Relaxed structures from a DFT study of Al on Zn's site next to a vacancy of Zn in ZnO (P63mc)

They can include metastable forms and reference structures, such as a clean host or a free molecule. Learned potentials proposed many of the starting structures, and made any amorphous part.

A periodic cell (1 Al, 150 O and 148 Zn atoms, charge -1), relaxed in r2SCAN:
299
Lattice="16.1778 0 0 -8.0889 14.0103 0 0 0 15.6339" pbc="T T T"
Zn 6.469 1.855 0.005
Zn 9.709 1.879 0.005
Zn -1.622 4.672 -0.002
Zn 4.856 4.67 0.01
Zn 8.081 4.665 0.002
Zn 11.318 4.676 0.003
Zn -3.24 7.472 0
Zn 6.471 7.464 0.005
Zn 1.628 10.272 0.004
Zn 0.022 13.097 0.015
Zn 3.23 13.081 0.001
O -3.204 13.074 1.786
O -0.019 1.891 1.971
O 3.261 1.874 1.97
O 6.469 1.855 1.977
O 9.702 1.872 1.983
O 12.931 1.875 1.979
O -1.627 4.681 1.98
O 1.622 4.671 1.967
O 4.861 4.671 1.987
O 8.084 4.663 1.981
O 11.318 4.673 1.982
O -3.235 7.468 1.98
O -0.001 7.478 1.975
O 3.235 7.471 1.979
O 6.468 7.46 1.984
O 9.706 7.47 1.978
O -4.839 10.26 1.965
O -1.619 10.284 1.967
O 1.614 10.276 1.982
O 4.846 10.271 1.971
O 8.082 10.252 1.976
O -0.002 13.082 1.986
O 3.217 13.081 1.981
O 6.444 13.083 1.972
O -6.462 13.082 2.263
Zn 1.605 0.933 2.542
Zn -4.87 12.138 2.538
Zn 8.096 12.152 2.53
Zn 4.843 0.923 2.591
Zn 8.093 0.94 2.618
Zn 11.325 0.935 2.607
Zn 14.564 0.932 2.589
Zn -0.003 3.742 2.591
Zn 3.235 3.734 2.596
Zn 6.468 3.729 2.61
Zn 9.706 3.74 2.613
Zn 12.941 3.739 2.603
Zn -1.616 6.541 2.608
Zn 1.616 6.534 2.597
Zn 4.85 6.538 2.611
Zn 8.09 6.538 2.604
Zn 11.322 6.542 2.607
Zn -3.235 9.334 2.6
Zn -0.003 9.341 2.605
Zn 3.237 9.34 2.601
Zn 6.468 9.339 2.594
Zn 9.706 9.351 2.592
Zn -1.613 12.139 2.6
Zn 1.618 12.14 2.617
Zn 4.85 12.143 2.59
O 4.863 0.918 4.557
O 8.088 0.934 4.593
O 11.315 0.936 4.587
O 14.55 0.941 4.575
O 1.62 0.982 4.578
O 3.243 3.744 4.578
O 6.471 3.73 4.588
O 9.703 3.735 4.592
O 12.937 3.742 4.584
O -0.006 3.753 4.575
O -1.617 6.544 4.587
O 1.615 6.541 4.579
O 4.85 6.536 4.59
O 8.089 6.532 4.585
O 11.325 6.538 4.587
O -3.224 9.333 4.578
O -0.003 9.344 4.584
O 3.229 9.338 4.583
O 6.461 9.327 4.577
O 9.712 9.334 4.575
O -4.795 12.124 4.555
O -1.616 12.148 4.562
O 1.609 12.141 4.593
O 4.834 12.141 4.574
O 8.053 12.12 4.573
Zn -6.468 13.076 5.044
Zn -0.001 1.873 5.186
Zn 3.238 1.867 5.19
Zn 6.465 1.863 5.215
Zn 9.705 1.87 5.223
Zn 12.94 1.87 5.203
Zn -1.62 4.673 5.208
Zn 1.619 4.667 5.2
Zn 4.854 4.67 5.215
Zn 8.085 4.669 5.219
Zn 11.322 4.672 5.215
Zn -3.236 7.473 5.216
Zn 0.001 7.474 5.213
Zn 3.233 7.472 5.211
Zn 6.471 7.47 5.21
Zn 9.705 7.475 5.207
Zn -4.85 10.276 5.192
Zn -1.621 10.278 5.21
Zn 1.617 10.272 5.218
Zn 4.854 10.276 5.199
Zn 8.085 10.273 5.185
Zn -3.235 13.072 5.225
Zn -0.003 13.076 5.22
Zn 3.232 13.077 5.212
Zn 6.468 13.074 5.181
O -6.464 13.074 7.086
O -0.005 1.875 7.171
O 3.249 1.871 7.173
O 6.473 1.867 7.191
O 9.701 1.867 7.201
O 12.933 1.873 7.182
O -1.62 4.675 7.187
O 1.62 4.673 7.181
O 4.855 4.669 7.194
O 8.086 4.668 7.198
O 11.322 4.672 7.194
O -3.235 7.476 7.196
O 0.001 7.475 7.194
O 3.234 7.472 7.192
O 6.469 7.468 7.189
O 9.706 7.468 7.187
O -4.848 10.268 7.174
O -1.617 10.277 7.189
O 1.615 10.274 7.198
O 4.848 10.272 7.179
O 8.089 10.264 7.171
O -3.224 13.078 7.195
O -0.003 13.076 7.197
O 3.229 13.077 7.191
O 6.461 13.079 7.166
Zn 8.105 12.153 7.747
Zn 1.618 0.914 7.754
Zn 4.85 0.936 7.821
Zn 8.085 0.932 7.832
Zn 11.326 0.933 7.819
Zn 14.56 0.934 7.791
Zn 0.001 3.734 7.806
Zn 3.232 3.731 7.812
Zn 6.468 3.733 7.827
Zn 9.706 3.738 7.824
Zn 12.944 3.736 7.817
Zn -1.618 6.538 7.821
Zn 1.617 6.535 7.821
Zn 4.852 6.538 7.82
Zn 8.088 6.541 7.82
Zn 11.323 6.542 7.82
Zn -3.239 9.347 7.823
Zn -0.003 9.341 7.827
Zn 3.238 9.34 7.82
Zn 6.472 9.344 7.804
Zn 9.708 9.344 7.803
Zn -4.874 12.149 7.77
Zn -1.619 12.139 7.833
Zn 1.618 12.143 7.827
Zn 4.857 12.142 7.804
O 1.62 0.929 9.739
O 8.093 12.146 9.731
O 4.856 0.933 9.795
O 8.084 0.932 9.813
O 11.324 0.934 9.797
O 14.555 0.936 9.765
O 0.001 3.739 9.782
O 3.233 3.732 9.79
O 6.47 3.731 9.807
O 9.705 3.738 9.803
O 12.942 3.738 9.794
O -1.619 6.539 9.8
O 1.618 6.536 9.8
O 4.853 6.536 9.799
O 8.089 6.539 9.798
O 11.323 6.541 9.798
O -3.235 9.348 9.803
O -0.004 9.342 9.808
O 3.236 9.34 9.798
O 6.468 9.34 9.78
O 9.713 9.342 9.779
O -4.855 12.142 9.751
O -1.616 12.139 9.809
O 1.615 12.144 9.807
O 4.851 12.139 9.78
Zn 0.007 1.857 10.393
Zn 3.22 1.856 10.413
Zn 6.461 1.864 10.442
Zn 9.71 1.868 10.426
Zn 12.952 1.865 10.421
Zn -1.612 4.665 10.426
Zn 1.616 4.662 10.429
Zn 4.845 4.666 10.428
Zn 8.086 4.674 10.429
Zn 11.328 4.673 10.426
Zn -3.237 7.477 10.426
Zn 0.001 7.468 10.43
Zn 3.236 7.471 10.428
Zn 6.471 7.481 10.426
Zn 9.705 7.483 10.425
Zn -4.861 10.292 10.426
Zn -1.622 10.274 10.446
Zn 1.621 10.273 10.429
Zn 4.861 10.278 10.426
Zn 8.09 10.291 10.394
Zn -6.475 13.075 10.392
Zn -3.254 13.069 10.411
Zn -0.002 13.074 10.442
Zn 3.247 13.074 10.426
Zn 6.485 13.074 10.393
O -0.006 1.862 12.355
O 3.247 1.854 12.383
O 6.46 1.86 12.429
O 9.706 1.869 12.404
O 12.94 1.872 12.396
O -1.614 4.669 12.4
O 1.619 4.66 12.405
O 4.846 4.666 12.404
O 8.084 4.67 12.408
O 11.325 4.674 12.403
O -3.235 7.48 12.402
O 0.002 7.472 12.409
O 3.233 7.471 12.406
O 6.469 7.476 12.4
O 9.706 7.477 12.402
O -4.86 10.295 12.399
O -1.619 10.286 12.432
O 1.621 10.271 12.407
O 4.859 10.278 12.4
O 8.092 10.273 12.356
O -6.462 13.067 12.352
O -3.238 13.075 12.384
O -0.007 13.069 12.428
O 3.239 13.075 12.402
O 6.472 13.085 12.354
Zn 4.833 0.918 13.017
Zn 8.094 0.936 13.031
Zn 11.333 0.933 13.03
Zn 14.572 0.926 13.019
Zn 0.002 3.703 13.038
Zn 3.229 3.708 13.04
Zn 6.463 3.741 13.03
Zn 9.709 3.74 13.029
Zn 12.948 3.735 13.031
Zn -1.62 6.534 13.031
Zn 1.62 6.525 13.035
Zn 4.855 6.538 13.03
Zn 8.087 6.547 13.03
Zn 11.323 6.545 13.03
Zn 0.004 9.338 13.034
Zn 3.25 9.342 13.034
Zn -3.26 9.351 13.037
Zn 6.493 9.36 13.037
Zn 9.695 9.36 13.02
Zn 1.631 12.14 13.03
Zn -1.64 12.153 13.03
Zn 4.886 12.154 13.038
Zn 1.602 0.896 13.062
Zn -4.89 12.172 13.088
Zn 8.109 12.159 13.061
O 1.619 1.098 14.937
O 7.934 12.05 14.936
O 8.089 0.94 15.01
O 11.31 0.94 15.007
O 14.534 0.947 14.993
O 3.273 3.721 15.013
O 6.465 3.708 15.012
O 9.7 3.74 15.007
O 12.929 3.744 15.008
O -0.02 3.755 15.006
O -1.62 6.547 15.007
O 1.618 6.53 15.013
O 4.853 6.528 15.007
O 8.092 6.528 15.009
O 11.32 6.54 15.007
O -3.23 9.329 15.009
O 3.237 9.339 15.011
O 6.463 9.304 15.005
O 9.723 9.345 14.999
O -0.012 9.363 15.015
O -4.514 12.108 14.984
O 1.596 12.141 15.01
O 4.816 12.151 15.006
O 4.881 0.754 15.056
O -1.693 12.241 15.071
Zn 0.017 1.827 15.616
Zn 3.2 1.816 15.63
Zn 12.941 1.87 15.632
Zn 1.624 4.632 15.614
Zn 0.001 7.474 15.628
Zn 3.239 7.468 15.632
Zn 9.704 7.487 15.631
Zn -4.869 10.321 15.618
Zn -1.641 10.279 15.623
Zn 4.879 10.288 15.617
Zn 8.097 10.308 15.624
Al -3.214 13.056 15.618
Zn 6.512 13.078 15.616

The perfect supercell (150 O and 150 Zn atoms), relaxed in HSEsol:
300
Lattice="16.0773 0 0 -8.0386 13.9233 0 0 0 15.5023" pbc="T T T"
O -0.001 1.857 1.962
O 3.215 1.857 1.962
O 6.43 1.857 1.962
O 9.646 1.856 1.962
O 12.861 1.857 1.962
O -1.608 4.641 1.962
O 1.607 4.641 1.962
O 4.823 4.641 1.962
O 8.038 4.641 1.962
O 11.253 4.641 1.962
O -3.216 7.426 1.962
O -0.001 7.426 1.962
O 3.215 7.426 1.962
O 6.43 7.426 1.962
O 9.646 7.426 1.962
O -4.824 10.21 1.962
O -1.608 10.211 1.962
O 1.607 10.211 1.962
O 4.823 10.211 1.962
O 8.038 10.21 1.962
O -6.432 12.995 1.962
O -3.216 12.995 1.962
O -0.001 12.995 1.962
O 3.215 12.995 1.962
O 6.43 12.995 1.962
Zn 1.607 0.928 2.58
Zn 4.823 0.928 2.58
Zn 8.038 0.928 2.58
Zn 11.253 0.928 2.58
Zn 14.469 0.928 2.58
Zn -0.001 3.713 2.58
Zn 3.215 3.713 2.58
Zn 6.43 3.713 2.58
Zn 9.646 3.713 2.58
Zn 12.861 3.713 2.58
Zn -1.608 6.498 2.58
Zn 1.607 6.498 2.58
Zn 4.823 6.498 2.58
Zn 8.038 6.498 2.58
Zn 11.253 6.498 2.58
Zn -3.216 9.282 2.58
Zn 0 9.282 2.58
Zn 3.215 9.282 2.58
Zn 6.43 9.282 2.58
Zn 9.646 9.282 2.58
Zn -4.824 12.067 2.58
Zn -1.608 12.067 2.58
Zn 1.607 12.067 2.58
Zn 4.822 12.067 2.58
Zn 8.038 12.067 2.58
O 1.607 0.928 4.546
O 4.823 0.928 4.546
O 8.038 0.928 4.546
O 11.253 0.928 4.546
O 14.469 0.928 4.546
O -0.001 3.713 4.546
O 3.215 3.713 4.546
O 6.43 3.713 4.546
O 9.646 3.713 4.546
O 12.861 3.713 4.546
O -1.608 6.498 4.546
O 1.607 6.498 4.546
O 4.823 6.498 4.546
O 8.038 6.498 4.546
O 11.253 6.498 4.546
O -3.216 9.282 4.546
O -0.001 9.282 4.546
O 3.215 9.282 4.546
O 6.43 9.282 4.546
O 9.646 9.282 4.546
O -4.824 12.067 4.546
O -1.608 12.067 4.546
O 1.607 12.067 4.546
O 4.823 12.067 4.546
O 8.038 12.067 4.546
Zn -0.001 1.857 5.164
Zn 3.215 1.857 5.164
Zn 6.43 1.857 5.164
Zn 9.646 1.857 5.164
Zn 12.861 1.857 5.164
Zn -1.609 4.641 5.164
Zn 1.607 4.641 5.164
Zn 4.823 4.641 5.164
Zn 8.038 4.641 5.164
Zn 11.253 4.641 5.164
Zn -3.216 7.426 5.164
Zn -0.001 7.426 5.164
Zn 3.215 7.426 5.164
Zn 6.43 7.426 5.164
Zn 9.646 7.426 5.164
Zn -4.824 10.21 5.164
Zn -1.608 10.21 5.164
Zn 1.607 10.21 5.164
Zn 4.823 10.21 5.164
Zn 8.038 10.21 5.164
Zn -6.432 12.995 5.164
Zn -3.216 12.995 5.164
Zn -0.001 12.995 5.164
Zn 3.215 12.995 5.164
Zn 6.43 12.995 5.164
O -0.001 1.857 7.129
O 3.215 1.857 7.129
O 6.43 1.857 7.129
O 9.646 1.857 7.13
O 12.861 1.856 7.129
O -1.608 4.641 7.129
O 1.607 4.641 7.129
O 4.823 4.641 7.129
O 8.038 4.641 7.13
O 11.253 4.641 7.13
O -3.216 7.426 7.129
O -0.001 7.426 7.129
O 3.215 7.426 7.129
O 6.43 7.426 7.129
O 9.646 7.426 7.129
O -4.824 10.211 7.129
O -1.608 10.211 7.129
O 1.607 10.211 7.129
O 4.823 10.211 7.129
O 8.038 10.21 7.129
O -6.432 12.995 7.129
O -3.216 12.995 7.129
O -0.001 12.995 7.129
O 3.215 12.995 7.13
O 6.43 12.995 7.129
Zn 1.607 0.928 7.747
Zn 4.822 0.928 7.748
Zn 8.038 0.928 7.748
Zn 11.253 0.928 7.748
Zn 14.469 0.928 7.747
Zn -0.001 3.713 7.748
Zn 3.215 3.713 7.747
Zn 6.43 3.713 7.748
Zn 9.646 3.713 7.748
Zn 12.861 3.713 7.748
Zn -1.608 6.498 7.748
Zn 1.607 6.498 7.748
Zn 4.823 6.498 7.748
Zn 8.038 6.498 7.748
Zn 11.253 6.498 7.748
Zn -3.216 9.282 7.748
Zn -0.001 9.282 7.747
Zn 3.215 9.282 7.748
Zn 6.43 9.282 7.748
Zn 9.646 9.282 7.748
Zn -4.824 12.067 7.747
Zn -1.608 12.067 7.747
Zn 1.607 12.067 7.748
Zn 4.822 12.067 7.748
Zn 8.038 12.067 7.748
O 1.607 0.928 9.713
O 4.823 0.928 9.713
O 8.038 0.928 9.713
O 11.253 0.928 9.713
O 14.469 0.928 9.713
O -0.001 3.713 9.713
O 3.215 3.713 9.713
O 6.43 3.713 9.713
O 9.646 3.713 9.713
O 12.861 3.713 9.713
O -1.608 6.498 9.713
O 1.607 6.498 9.713
O 4.823 6.498 9.713
O 8.038 6.498 9.713
O 11.253 6.498 9.713
O -3.216 9.282 9.713
O -0.001 9.282 9.713
O 3.215 9.282 9.713
O 6.43 9.282 9.713
O 9.646 9.282 9.713
O -4.824 12.067 9.713
O -1.608 12.067 9.713
O 1.607 12.067 9.713
O 4.823 12.067 9.713
O 8.038 12.067 9.713
Zn -0.001 1.856 10.331
Zn 3.215 1.856 10.331
Zn 6.43 1.857 10.331
Zn 9.646 1.857 10.331
Zn 12.861 1.857 10.331
Zn -1.608 4.641 10.331
Zn 1.607 4.641 10.331
Zn 4.823 4.641 10.331
Zn 8.038 4.641 10.332
Zn 11.253 4.641 10.331
Zn -3.216 7.426 10.331
Zn -0.001 7.426 10.331
Zn 3.215 7.426 10.331
Zn 6.43 7.426 10.331
Zn 9.646 7.426 10.331
Zn -4.824 10.21 10.331
Zn -1.608 10.211 10.331
Zn 1.607 10.211 10.331
Zn 4.822 10.211 10.331
Zn 8.038 10.21 10.331
Zn -6.432 12.995 10.331
Zn -3.216 12.995 10.331
Zn -0.001 12.995 10.331
Zn 3.215 12.995 10.331
Zn 6.43 12.995 10.331
O -0.001 1.857 12.297
O 3.215 1.857 12.297
O 6.43 1.857 12.297
O 9.646 1.857 12.297
O 12.861 1.857 12.297
O -1.608 4.641 12.297
O 1.607 4.641 12.297
O 4.823 4.641 12.297
O 8.038 4.641 12.297
O 11.253 4.641 12.297
O -3.216 7.426 12.297
O -0.001 7.426 12.297
O 3.215 7.426 12.297
O 6.43 7.426 12.297
O 9.646 7.426 12.297
O -4.824 10.21 12.297
O -1.608 10.211 12.297
O 1.607 10.211 12.297
O 4.822 10.211 12.297
O 8.038 10.211 12.297
O -6.432 12.995 12.297
O -3.216 12.995 12.297
O -0.001 12.995 12.297
O 3.215 12.995 12.297
O 6.43 12.995 12.297
Zn 1.607 0.928 12.915
Zn 4.822 0.928 12.915
Zn 8.038 0.928 12.915
Zn 11.253 0.928 12.915
Zn 14.469 0.928 12.915
Zn -0.001 3.713 12.915
Zn 3.215 3.713 12.915
Zn 6.43 3.713 12.915
Zn 9.646 3.713 12.915
Zn 12.861 3.713 12.915
Zn -1.608 6.498 12.915
Zn 1.607 6.498 12.915
Zn 4.823 6.498 12.915
Zn 8.038 6.498 12.915
Zn 11.253 6.498 12.915
Zn -3.216 9.282 12.915
Zn -0.001 9.282 12.915
Zn 3.215 9.282 12.915
Zn 6.43 9.282 12.915
Zn 9.646 9.282 12.915
Zn -4.824 12.067 12.915
Zn -1.608 12.067 12.915
Zn 1.607 12.067 12.915
Zn 4.822 12.067 12.915
Zn 8.038 12.067 12.915
O 1.607 0.928 14.88
O 4.823 0.928 14.881
O 8.038 0.928 14.881
O 11.253 0.928 14.881
O 14.469 0.928 14.881
O -0.001 3.713 14.881
O 3.215 3.713 14.881
O 6.43 3.713 14.881
O 9.646 3.713 14.881
O 12.861 3.713 14.881
O -1.608 6.498 14.881
O 1.607 6.498 14.881
O 4.823 6.498 14.881
O 8.038 6.498 14.881
O 11.253 6.498 14.881
O -3.216 9.282 14.881
O -0.001 9.282 14.881
O 3.215 9.282 14.881
O 6.43 9.282 14.881
O 9.646 9.282 14.881
O -4.824 12.067 14.881
O -1.608 12.067 14.881
O 1.607 12.067 14.881
O 4.822 12.067 14.881
O 8.038 12.067 14.881
Zn -0.001 1.857 15.499
Zn 3.215 1.857 15.499
Zn 6.43 1.857 15.499
Zn 9.646 1.857 15.499
Zn 12.861 1.857 15.499
Zn -1.608 4.641 15.499
Zn 1.607 4.641 15.499
Zn 4.823 4.641 15.499
Zn 8.038 4.641 15.499
Zn 11.253 4.641 15.499
Zn -3.216 7.426 15.499
Zn -0.001 7.426 15.499
Zn 3.215 7.426 15.499
Zn 6.43 7.426 15.499
Zn 9.646 7.426 15.499
Zn -4.824 10.21 15.499
Zn -1.608 10.211 15.499
Zn 1.607 10.211 15.499
Zn 4.823 10.211 15.499
Zn 8.038 10.21 15.499
Zn -6.432 12.995 15.499
Zn -3.216 12.995 15.499
Zn -0.001 12.995 15.499
Zn 3.215 12.995 15.499
Zn 6.43 12.995 15.499

A periodic cell (1 Al, 150 O and 148 Zn atoms, charge +1, net moment 2 μB), relaxed in HSEsol:
299
Lattice="16.0773 0 0 -8.0386 13.9233 0 0 0 15.5023" pbc="T T T"
Al -0.001 1.873 0.018
Zn 3.203 1.862 0.009
Zn 12.871 1.862 0.009
Zn 4.826 4.644 0.005
Zn 11.249 4.644 0.005
Zn -3.217 7.42 0.008
Zn -0.001 7.425 0.028
Zn 3.215 7.42 0.008
Zn -1.609 10.207 0.001
Zn 1.606 10.207 0.001
Zn -3.213 12.991 0.002
Zn 3.211 12.991 0.002
O -0.001 1.807 1.823
O 3.207 1.854 1.962
O 6.427 1.853 1.956
O 9.648 1.853 1.956
O 12.868 1.854 1.962
O -1.623 4.639 1.978
O 1.621 4.639 1.978
O 4.826 4.639 1.963
O 8.037 4.639 1.958
O 11.249 4.639 1.963
O -3.216 7.423 1.965
O -0.001 7.422 1.979
O 3.214 7.423 1.965
O 6.429 7.425 1.958
O 9.646 7.425 1.958
O -4.824 10.209 1.956
O -1.609 10.208 1.962
O 1.606 10.208 1.962
O 4.822 10.209 1.956
O 8.037 10.208 1.955
O -6.434 12.991 1.952
O -3.218 12.993 1.962
O -0.001 12.993 1.961
O 3.215 12.993 1.963
O 6.431 12.991 1.952
Zn -0.001 3.707 2.53
Zn 1.617 0.91 2.58
Zn 4.825 0.925 2.583
Zn 8.037 0.927 2.578
Zn 11.25 0.925 2.583
Zn 14.458 0.91 2.58
Zn 3.224 3.714 2.592
Zn 6.434 3.709 2.582
Zn 9.641 3.709 2.582
Zn 12.851 3.714 2.592
Zn -1.613 6.493 2.593
Zn 1.611 6.493 2.593
Zn 4.825 6.497 2.584
Zn 8.037 6.496 2.579
Zn 11.25 6.497 2.584
Zn -3.218 9.282 2.583
Zn -0.001 9.284 2.589
Zn 3.216 9.282 2.583
Zn 6.43 9.281 2.579
Zn 9.645 9.281 2.579
Zn -4.823 12.061 2.582
Zn -1.608 12.065 2.584
Zn 1.606 12.065 2.584
Zn 4.82 12.061 2.582
Zn 8.037 12.057 2.581
O 1.6 0.927 4.527
O 4.821 0.925 4.544
O 8.037 0.927 4.542
O 11.254 0.925 4.544
O 14.475 0.927 4.527
O -0.001 3.693 4.503
O 6.43 3.709 4.546
O 9.644 3.709 4.546
O 4.823 6.496 4.548
O 8.037 6.496 4.544
O 11.251 6.496 4.548
O -3.219 9.282 4.547
O 3.216 9.282 4.547
O 6.431 9.284 4.544
O 9.644 9.284 4.544
O -4.827 12.068 4.544
O -1.61 12.066 4.547
O 1.608 12.066 4.547
O 4.825 12.068 4.544
O 8.037 12.068 4.541
O 3.218 3.706 4.553
O 12.857 3.706 4.553
O -1.609 6.495 4.557
O 1.607 6.495 4.557
O -0.001 9.284 4.551
Zn -1.604 4.631 5.146
Zn 1.601 4.631 5.146
Zn 3.213 1.848 5.162
Zn 12.861 1.848 5.162
Zn -0.001 1.851 5.162
Zn 6.43 1.853 5.165
Zn 9.645 1.853 5.165
Zn 4.826 4.64 5.166
Zn 8.037 4.64 5.163
Zn 11.248 4.64 5.166
Zn -3.221 7.427 5.165
Zn -0.001 7.429 5.163
Zn 3.218 7.427 5.165
Zn 6.432 7.428 5.163
Zn 9.643 7.428 5.163
Zn -4.827 10.212 5.167
Zn -1.611 10.211 5.166
Zn 1.609 10.211 5.166
Zn 4.824 10.212 5.167
Zn 8.037 10.212 5.168
Zn -6.434 12.992 5.167
Zn -3.218 12.992 5.167
Zn -0.001 12.995 5.164
Zn 3.215 12.992 5.167
Zn 6.432 12.992 5.167
O -0.001 1.849 7.116
O 3.212 1.849 7.124
O 12.863 1.849 7.124
O 6.428 1.853 7.131
O 9.646 1.853 7.131
O -1.611 4.637 7.12
O 1.608 4.637 7.12
O 4.825 4.641 7.133
O 8.037 4.641 7.13
O 11.25 4.641 7.133
O -3.221 7.428 7.132
O -0.001 7.428 7.132
O 3.219 7.428 7.132
O 6.431 7.429 7.129
O 9.644 7.429 7.129
O -4.827 10.215 7.132
O -1.611 10.21 7.132
O 1.608 10.21 7.132
O 4.824 10.215 7.132
O 8.037 10.218 7.133
O -6.436 12.997 7.128
O -3.22 12.994 7.133
O -0.001 12.994 7.129
O 3.218 12.994 7.133
O 6.433 12.997 7.128
Zn 4.821 0.926 7.75
Zn 8.037 0.926 7.747
Zn 11.254 0.926 7.75
Zn -0.001 3.701 7.707
Zn 3.221 3.704 7.729
Zn 6.433 3.709 7.745
Zn 9.642 3.709 7.745
Zn 12.854 3.704 7.729
Zn -1.612 6.5 7.725
Zn 1.609 6.5 7.725
Zn 4.827 6.499 7.745
Zn 8.037 6.498 7.744
Zn 11.248 6.499 7.745
Zn -3.221 9.287 7.746
Zn -0.001 9.288 7.744
Zn 3.218 9.287 7.746
Zn 6.432 9.286 7.747
Zn 9.643 9.286 7.747
Zn -1.61 12.068 7.745
Zn 1.607 12.068 7.745
Zn 1.605 0.926 7.754
Zn 14.47 0.926 7.754
Zn -4.83 12.071 7.754
Zn 4.828 12.071 7.754
Zn 8.037 12.072 7.762
O 1.606 0.939 9.71
O 4.821 0.929 9.719
O 8.037 0.927 9.715
O 11.254 0.929 9.719
O 14.469 0.939 9.71
O -0.001 3.716 9.681
O 3.217 3.704 9.706
O 6.431 3.71 9.714
O 9.644 3.71 9.714
O 12.858 3.704 9.706
O -1.608 6.497 9.704
O 1.605 6.497 9.704
O 4.821 6.497 9.715
O 8.037 6.498 9.711
O 11.253 6.497 9.715
O -3.22 9.284 9.716
O -0.001 9.283 9.714
O 3.217 9.284 9.716
O 6.432 9.286 9.714
O 9.643 9.286 9.714
O -4.834 12.075 9.722
O -1.61 12.067 9.712
O 1.607 12.067 9.712
O 4.832 12.075 9.722
O 8.037 12.082 9.73
Zn -1.598 4.628 10.237
Zn 1.596 4.628 10.237
Zn 3.211 1.846 10.337
Zn 12.863 1.846 10.337
Zn 6.431 1.853 10.33
Zn 9.644 1.853 10.33
Zn 4.826 4.639 10.317
Zn 8.037 4.643 10.324
Zn 11.248 4.639 10.317
Zn -3.219 7.43 10.318
Zn -0.001 7.432 10.313
Zn 3.217 7.43 10.318
Zn 6.432 7.43 10.325
Zn 9.642 7.43 10.325
Zn -4.829 10.217 10.328
Zn -1.611 10.214 10.326
Zn 1.608 10.214 10.326
Zn 4.827 10.217 10.328
Zn 8.037 10.22 10.328
Zn -3.218 12.993 10.328
Zn -0.001 12.994 10.328
Zn 3.215 12.993 10.328
Zn -0.001 1.867 10.378
Zn -6.435 13.016 10.353
Zn 6.432 13.016 10.353
O -1.822 4.766 12.201
O 1.82 4.766 12.201
O -0.001 1.823 12.276
O 3.215 1.841 12.316
O 12.86 1.841 12.316
O 6.428 1.854 12.3
O 9.647 1.854 12.3
O 4.825 4.642 12.292
O 8.037 4.645 12.292
O 11.25 4.642 12.292
O -3.216 7.421 12.294
O -0.001 7.431 12.291
O 3.213 7.421 12.294
O 6.429 7.43 12.293
O 9.645 7.43 12.293
O -4.826 10.213 12.298
O -1.612 10.204 12.295
O 1.609 10.204 12.295
O 4.823 10.213 12.298
O 8.037 10.223 12.297
O -6.423 13.019 12.328
O -3.212 12.986 12.296
O -0.001 12.991 12.296
O 3.209 12.986 12.296
O 6.42 13.019 12.328
Zn 4.831 0.909 12.915
Zn 8.037 0.923 12.913
Zn 11.244 0.909 12.915
Zn 1.56 0.979 12.909
Zn 14.514 0.979 12.909
Zn 3.28 3.663 12.942
Zn 6.442 3.709 12.914
Zn 9.633 3.709 12.914
Zn 12.795 3.663 12.942
Zn 4.833 6.501 12.915
Zn 8.037 6.502 12.913
Zn 11.241 6.501 12.915
Zn -3.225 9.293 12.916
Zn -0.001 9.302 12.917
Zn 3.222 9.293 12.916
Zn 6.435 9.288 12.912
Zn 9.64 9.288 12.912
Zn -4.824 12.071 12.913
Zn -1.606 12.063 12.914
Zn 1.604 12.063 12.914
Zn 4.822 12.071 12.913
Zn 8.037 12.083 12.904
Zn -1.603 6.578 12.958
Zn 1.6 6.578 12.958
O 4.792 0.929 14.884
O 8.037 0.927 14.88
O 11.283 0.929 14.884
O 3.211 3.71 14.881
O 6.426 3.71 14.876
O 9.649 3.71 14.876
O 12.864 3.71 14.881
O -1.598 6.473 14.892
O 1.595 6.473 14.892
O 4.818 6.496 14.876
O 8.037 6.496 14.877
O 11.257 6.496 14.876
O -3.216 9.276 14.879
O -0.001 9.269 14.88
O 3.214 9.276 14.879
O 6.428 9.286 14.877
O 9.647 9.286 14.877
O -4.837 12.088 14.883
O -1.611 12.063 14.879
O 1.608 12.063 14.879
O 4.834 12.088 14.883
O 8.037 12.077 14.875
O 1.464 1.011 14.954
O 14.611 1.011 14.954
O -0.001 3.566 15.152
Zn 6.423 1.852 15.495
Zn 9.652 1.852 15.495
Zn -1.585 4.61 15.5
Zn 1.582 4.61 15.5
Zn 8.037 4.639 15.498
Zn 6.43 7.428 15.497
Zn 9.645 7.428 15.497
Zn -4.825 10.216 15.496
Zn 4.822 10.217 15.496
Zn 8.037 10.212 15.493
Zn -6.443 12.997 15.497
Zn -0.001 12.992 15.501
Zn 6.44 12.997 15.497
